Relaxed crystal structures

Sc3TaN4 (R-3m), relaxed in r2SCAN:
{"group": "R-3m", "cell": {"a": 3.146, "c": 30.981}, "sites": [["Ta", "3a", 0, 0, 0], ["Sc", "3b", 0, 0, 0.5], ["Sc", "6c", 0, 0, 0.2501], ["N", "6c", 0, 0, 0.3732], ["N", "6c", 0, 0, 0.1244]]}
